Relaxed point defects in TiSnO4 (Cmmm)

Each is one defect in a periodic cell, named by the atoms that it adds and removes. Nearby atoms may have rearranged, and its site needn't be the most stable one. Unless it was free, the lattice is the bulk crystal's, which may come from another functional.

Rh in place of one Ti atom (O52RhSn13Ti12, charge -1), loosely relaxed in r2SCAN:
78
Lattice="-6.6187 6.6434 3.0713 3.3094 3.3217 9.214 3.3094 9.9651 0" pbc="T T T"
Sn 0.001 3.335 1.537
O 0.006 5.399 1.53
O -0.013 7.884 1.541
Sn 0.001 9.964 1.539
O -0.009 12.046 1.543
O -0.003 1.279 1.617
Ti 3.305 9.961 3.001
O -1.351 3.332 3.075
O 1.344 3.329 3.073
O -4.607 6.641 3.071
O -1.959 6.633 3.071
Ti -0.003 6.646 3.056
O 1.959 6.635 3.076
Ti -3.309 9.948 3.11
O -5.274 9.953 3.07
O -1.348 9.968 3.072
O 1.334 9.964 3.084
O -1.966 13.295 3.071
Ti -0.003 13.283 3.073
Sn -0.003 3.321 4.607
O 0 5.397 4.609
Sn -3.313 6.642 4.609
O -0.006 7.887 4.601
O -3.298 8.718 4.602
O 3.309 8.711 4.629
Sn -0.004 9.962 4.61
O -3.314 11.209 4.594
O 3.306 11.216 4.628
O 0 12.04 4.603
Sn -3.312 13.271 4.613
O 0.006 14.525 4.616
O -3.311 15.326 4.686
O 1.346 3.325 6.13
O -1.96 6.642 6.138
Ti 0.001 6.637 6.136
O 1.962 6.652 6.138
O -1.346 9.97 6.141
O 1.347 9.958 6.141
Ti 3.313 9.97 6.082
O -1.959 13.275 6.145
Ti 0 13.292 6.15
O 1.961 13.288 6.144
Ti -3.312 9.961 6.203
O -1.343 16.603 6.152
O 3.314 4.603 7.597
O -0.004 5.403 7.666
Sn 3.314 6.658 7.674
O 0.003 7.889 7.678
O -3.304 8.713 7.654
O 3.315 8.719 7.689
Sn 0.006 9.967 7.671
O -3.306 11.217 7.655
O 3.3 11.21 7.678
O 0.008 12.042 7.682
Sn -3.308 13.287 7.675
Sn 3.314 13.286 7.671
O 0.002 14.532 7.673
Sn 0.004 16.608 7.676
Rh 3.309 3.322 9.212
Ti 0.004 6.645 9.211
O 1.967 6.633 9.212
O -1.33 9.964 9.199
O 1.349 9.961 9.212
Ti 3.31 9.977 9.177
O 5.278 9.976 9.213
O -1.958 13.293 9.207
Ti 0.004 13.284 9.23
O 1.961 13.295 9.212
O 4.606 13.288 9.213
O -1.343 16.601 9.208
O 1.353 16.597 9.206
Ti -3.304 9.967 9.283
O 0.01 7.882 10.74
Sn -0.001 9.963 10.748
O 0.015 12.044 10.741
Sn 0.001 16.593 10.743
O 0.005 18.649 10.668
O -0.004 14.53 10.751

Rh in place of one Ti atom (O52RhSn13Ti12, atomic moments summing to 1 μB), loosely relaxed in r2SCAN:
78
Lattice="-6.6187 6.6434 3.0713 3.3094 3.3217 9.214 3.3094 9.9651 0" pbc="T T T"
Rh 0.001 0.001 -0.001
Sn 0.001 3.332 1.53
O 0.001 5.403 1.537
O -0.003 7.892 1.542
Sn 0.004 9.967 1.545
O 0.003 12.04 1.537
O 0.001 1.259 1.588
O -1.347 3.322 3.069
O 1.344 3.318 3.069
O -4.667 6.644 3.07
O -1.984 6.642 3.069
Ti -0.002 6.649 3.051
O 1.96 6.645 3.073
O -5.272 9.954 3.067
Ti -3.308 9.957 3.102
O -1.349 9.966 3.073
O 1.344 9.965 3.082
Ti 3.312 9.968 3.067
O -1.966 13.293 3.071
Ti -0.001 13.276 3.076
Sn -0.006 3.33 4.603
O -0.002 5.401 4.605
Sn -3.311 6.635 4.616
O -0.006 7.888 4.606
O -3.311 8.711 4.599
O 3.313 8.719 4.622
Sn -0.004 9.963 4.608
O -3.314 11.206 4.596
O 3.307 11.215 4.621
O -0.001 12.041 4.603
Sn -3.311 13.28 4.608
O -0.004 14.53 4.606
O -3.307 15.35 4.661
O 1.343 3.322 6.129
O -1.959 6.639 6.144
Ti 0.001 6.64 6.13
O 1.968 6.645 6.14
O -1.348 9.965 6.141
O 1.349 9.963 6.141
Ti 3.312 9.97 6.117
O -1.965 13.283 6.142
O 1.96 13.289 6.139
Ti -3.311 9.96 6.168
Ti 0 13.288 6.156
O -1.341 16.607 6.154
O 3.309 4.579 7.62
O 0.005 5.398 7.676
Sn 3.313 6.649 7.677
O 0.003 7.887 7.679
O -3.306 8.714 7.662
O 3.316 8.723 7.686
Sn 0.005 9.965 7.675
O -3.312 11.21 7.66
O 3.313 11.217 7.684
O 0.007 12.041 7.676
Sn -3.308 13.287 7.675
Sn 3.313 13.293 7.667
O 0.003 14.527 7.677
Sn 0.007 16.598 7.681
O 1.967 6.635 9.212
Ti 0.003 6.652 9.21
Ti -3.31 9.959 9.217
O -1.342 9.964 9.201
O 1.351 9.963 9.21
Ti 3.311 9.97 9.184
O 5.275 9.975 9.215
O -1.959 13.284 9.209
Ti 0.004 13.281 9.235
O 1.985 13.286 9.213
O 4.668 13.285 9.213
O -1.343 16.61 9.213
O 1.349 16.607 9.214
O -0.002 7.888 10.745
Sn -0.002 9.961 10.738
O 0.005 12.036 10.74
O 0.001 14.526 10.745
Sn 0 16.596 10.75
O 0.001 18.67 10.696

Rh in place of one Ti atom (O52RhSn13Ti12, charge +2, atomic moments summing to 0.9 μB), loosely relaxed in r2SCAN:
78
Lattice="-6.6187 6.6434 3.0713 3.3094 3.3217 9.214 3.3094 9.9651 0" pbc="T T T"
O 0 1.228 1.524
Sn 0.002 3.342 1.523
O -0.002 5.41 1.543
O -0.001 7.903 1.537
O 0.005 12.036 1.526
Sn -0.013 9.971 1.555
Ti -3.305 9.953 3.003
O -1.344 3.301 3.059
O 1.341 3.297 3.057
O -4.69 6.643 3.072
O -1.987 6.647 3.071
Ti 0.007 6.65 3.119
O 1.964 6.671 3.067
O -5.268 9.945 3.066
O -1.347 9.961 3.085
O 1.36 9.963 3.063
O -1.963 13.292 3.07
Ti 0.004 13.281 3.063
Ti 3.312 9.972 3.233
Sn 0.004 3.338 4.594
O 0.005 5.404 4.595
Sn -3.291 6.63 4.631
O 0.002 7.888 4.617
O -3.317 8.698 4.588
O 3.317 8.718 4.634
Sn 0.008 9.965 4.614
O -3.318 11.202 4.595
O 3.312 11.225 4.623
O -0.002 12.042 4.607
Sn -3.312 13.27 4.602
O -0.006 14.532 4.589
O -3.306 15.383 4.59
Ti -3.314 9.956 6.035
O 1.359 3.328 6.145
O 1.974 6.619 6.148
O -1.356 9.956 6.136
O 1.358 9.972 6.146
O -1.972 13.31 6.134
Ti -0.007 13.276 6.115
O 1.955 13.301 6.122
O -1.358 16.6 6.137
O -1.954 6.627 6.16
Ti 0.009 6.651 6.173
Ti 3.315 9.973 6.25
O -3.315 11.21 7.648
O 3.308 4.547 7.688
O 0.008 5.396 7.692
Sn 3.313 6.66 7.682
O 0.004 7.886 7.675
O -3.311 8.703 7.659
O 3.32 8.727 7.688
Sn -0.006 9.963 7.669
O 3.319 11.231 7.694
O -0.001 12.04 7.665
Sn -3.308 13.286 7.676
Sn 3.293 13.298 7.652
O -0.003 14.523 7.687
Sn -0.003 16.59 7.689
Ti -3.31 9.956 9.051
Rh 3.31 3.326 9.212
Ti -0.003 6.647 9.226
O 1.964 6.637 9.212
O -1.359 9.965 9.219
O 1.349 9.968 9.197
O 5.27 9.984 9.217
O -1.963 13.258 9.216
Ti -0.005 13.279 9.168
O 1.989 13.281 9.211
O 4.692 13.286 9.21
O -1.34 16.631 9.225
O 1.345 16.626 9.223
Ti 3.306 9.974 9.284
Sn 0.015 9.957 10.726
O 0.003 12.026 10.746
O 0.003 14.518 10.74
O -0.004 7.892 10.757
Sn -0.001 16.587 10.758
O 0.002 18.702 10.761

Rh in place of one Ti atom (O128RhSn32Ti31, charge +1, atomic moments summing to 1.9 μB), relaxed in r2SCAN:
192
Lattice="0 13.2868 0 0 6.6434 -12.2853 -13.2375 6.6434 0" pbc="T T T"
O -3.301 8.713 -10.751
Sn -6.619 9.965 -10.75
Sn 0 9.965 -10.755
O -9.936 11.216 -10.751
O -3.303 11.206 -10.75
O -6.627 12.042 -10.752
O 0 12.04 -10.754
Sn -3.312 13.287 -10.752
O -6.627 14.53 -10.752
O -0.001 14.533 -10.754
O -9.935 15.356 -10.751
O -3.303 15.367 -10.75
Sn -6.619 16.608 -10.75
Sn 0 16.608 -10.755
O -9.934 17.849 -10.75
O -3.303 17.86 -10.751
O -6.61 18.686 -10.752
Sn -9.926 19.929 -10.752
O -6.61 21.174 -10.752
O -9.934 22.01 -10.75
O 0 7.872 -10.738
Sn -9.926 13.286 -10.735
O 0 18.701 -10.739
Sn -3.312 19.93 -10.735
O -1.955 6.643 -9.21
O -1.339 9.948 -9.217
Ti -9.927 9.966 -9.213
O -7.966 9.964 -9.215
O -5.271 9.965 -9.215
Ti -3.31 9.963 -9.213
O -11.283 13.286 -9.21
O -8.584 13.286 -9.205
Ti -6.618 13.287 -9.212
O -4.656 13.286 -9.217
O -1.96 13.287 -9.218
Ti 0 13.287 -9.24
O -11.897 16.591 -9.217
Ti -9.926 16.606 -9.212
O -7.966 16.608 -9.215
O -5.271 16.608 -9.215
Ti -3.311 16.61 -9.212
O -1.34 16.625 -9.217
O -11.278 19.93 -9.218
O -8.582 19.93 -9.217
Ti -6.62 19.93 -9.212
O -4.654 19.93 -9.205
O -11.898 23.269 -9.217
Ti 0 6.644 -9.117
O -0.001 5.397 -7.663
Sn -3.31 6.643 -7.67
O -6.619 7.888 -7.679
O 0 7.89 -7.663
O -3.306 8.718 -7.677
Sn -6.619 9.965 -7.679
Sn 0.001 9.97 -7.678
O -9.932 11.211 -7.677
O -3.303 11.208 -7.682
O -6.619 12.042 -7.679
O 0 12.043 -7.69
Sn -9.928 13.286 -7.669
Sn -3.309 13.286 -7.683
O -6.62 14.531 -7.679
O 0 14.531 -7.69
O -9.931 15.361 -7.677
O -3.302 15.365 -7.682
Sn -6.619 16.608 -7.678
Sn -0.001 16.604 -7.678
O -9.935 17.851 -7.682
O -3.307 17.855 -7.677
O -6.618 18.685 -7.679
Sn -9.928 19.929 -7.683
O -9.935 22.008 -7.682
Ti 0 13.287 -6.196
Ti -6.619 6.643 -6.143
O -4.655 6.643 -6.137
O -1.958 6.643 -6.137
Ti 0 6.642 -6.089
O -11.895 9.965 -6.143
Ti -9.927 9.965 -6.143
O -7.966 9.965 -6.143
O -5.271 9.964 -6.143
Ti -3.311 9.965 -6.143
O -1.342 9.965 -6.143
O -11.28 13.287 -6.137
O -8.583 13.286 -6.137
Ti -6.619 13.286 -6.143
O -4.655 13.287 -6.148
O -1.958 13.286 -6.148
O -11.895 16.608 -6.142
Ti -9.927 16.608 -6.142
O -7.966 16.609 -6.142
O -5.271 16.608 -6.142
Ti -3.311 16.608 -6.142
O -1.342 16.608 -6.142
O -11.28 19.93 -6.148
O -8.583 19.93 -6.148
Sn 0.001 3.326 -4.607
O -3.303 4.565 -4.603
O 0 5.399 -4.595
Sn -3.309 6.643 -4.602
O -6.62 7.888 -4.607
O 0 7.886 -4.595
O -9.931 8.718 -4.609
O -3.302 8.722 -4.603
Sn -6.619 9.965 -4.607
Sn -0.001 9.959 -4.607
O -9.935 11.208 -4.603
O -3.307 11.211 -4.609
O -6.618 12.042 -4.607
O 0 12.04 -4.622
Sn -9.928 13.286 -4.602
Sn -3.31 13.286 -4.616
O -6.619 14.531 -4.607
O 0 14.533 -4.623
O -9.935 15.365 -4.603
O -3.306 15.362 -4.608
Sn -6.619 16.608 -4.607
O -9.932 17.854 -4.608
O -6.619 18.685 -4.607
Sn -9.928 19.93 -4.616
Ti 0 13.286 -3.168
O -1.339 3.304 -3.069
O -8.584 6.643 -3.08
Ti -6.618 6.643 -3.073
O -4.656 6.643 -3.068
O -1.96 6.643 -3.067
O -11.898 9.948 -3.069
Ti -9.926 9.963 -3.073
O -7.966 9.965 -3.07
O -5.271 9.965 -3.07
Ti -3.311 9.967 -3.073
O -1.34 9.982 -3.069
O -11.278 13.286 -3.067
O -8.582 13.286 -3.068
Ti -6.62 13.286 -3.073
O -4.654 13.287 -3.08
O -1.955 13.287 -3.075
O -11.898 16.625 -3.069
Ti -9.927 16.61 -3.073
O -7.966 16.608 -3.07
O -5.271 16.608 -3.07
Ti -3.31 16.607 -3.073
O -11.283 19.93 -3.075
Ti 0 6.643 -3.045
Sn -9.926 6.643 -1.55
Sn -3.312 13.287 -1.55
O 0 1.229 -1.547
Sn 0 3.321 -1.53
O -3.303 4.563 -1.535
O -6.627 5.399 -1.533
O 0 5.397 -1.531
Sn -3.311 6.643 -1.533
O -6.627 7.887 -1.533
O -0.001 7.889 -1.531
O -9.935 8.713 -1.534
O -3.303 8.724 -1.535
Sn -6.619 9.965 -1.535
Sn 0 9.965 -1.53
O -9.934 11.206 -1.535
O -3.303 11.217 -1.535
O -6.61 12.043 -1.533
O 0 12.057 -1.547
Sn -9.926 13.286 -1.533
O -6.61 14.531 -1.533
O -9.934 15.366 -1.535
O -3.301 15.356 -1.534
Sn -6.619 16.608 -1.535
O -9.936 17.86 -1.534
Rh 0 0 0
O -5.271 3.324 0
Ti -3.312 3.322 0
O -1.344 3.309 0
O -11.299 6.643 0
O -8.61 6.643 0
Ti -6.621 6.643 0
O -4.66 6.643 0
O -1.961 6.643 0
Ti 0 6.643 0
O -11.893 9.952 0
Ti -9.925 9.964 0
O -7.966 9.967 0
O -5.271 9.963 0
Ti -3.313 9.965 0
O -1.344 9.978 0
O -11.276 13.286 0
O -8.577 13.287 0
Ti -6.617 13.287 0
O -4.628 13.286 0
O -1.939 13.287 0
O -11.894 16.621 0
Ti -9.925 16.607 0
O -7.966 16.606 0
